Relaxed surfaces of SbSe2 (C2/m)

Miller indices refer to the conventional cell with roughly a = 16.6 Å, b = 4.0 Å, c = 12.2 Å, beta = 127.0°. A slab's termination, or an adsorbate's site, needn't be the most stable one. Unless it was free, the lattice is the bulk crystal's, which may come from another functional.

A (001) slab (12 Sb and 24 Se atoms), relaxed in r2SCAN+rVV10 with the first 14 atoms held:
36
Lattice="4.0596 0 0 -2.0298 8.1597 0 0 0 42.1665" pbc="T T F"
Se 0 3.758 15.145
Se 0 7.216 17.081
Sb 0 0.992 17.748
Se 2.03 4.571 18.025
Se 2.03 2.482 19.135
Sb 0 6.061 19.413
Se 2.03 7.997 20.08
Se 0 3.296 22.015
Sb 2.03 1.426 22.795
Se 2.03 6.058 22.902
Se 2.03 8.049 24.199
Sb 0 4.522 24.306
Se 2.03 2.651 25.086
Se 2.03 6.11 27.021
Se -0.03 0.246 6.987
Sb 2 2.121 7.836
Se -0.038 5.57 7.821
Se -0.021 3.635 9.202
Sb 1.997 7.096 9.204
Se 1.998 0.839 10.074
Se 2.028 4.389 12.072
Sb -0.006 2.518 12.868
Se 0.009 7.162 12.935
Se 2.018 0.976 14.267
Sb 2.032 5.633 14.348
Sb 0.004 8.045 27.725
Se -0.016 3.435 27.945
Se 0.014 1.374 29.112
Sb 2.02 4.923 29.335
Se -0.005 6.854 30.039
Se 2.057 2.008 32.004
Se 0.034 4.858 32.809
Sb 0.026 0.133 32.889
Sb 2.057 3.307 34.211
Se 0.021 6.75 34.255
Se 0.026 1.478 35.108
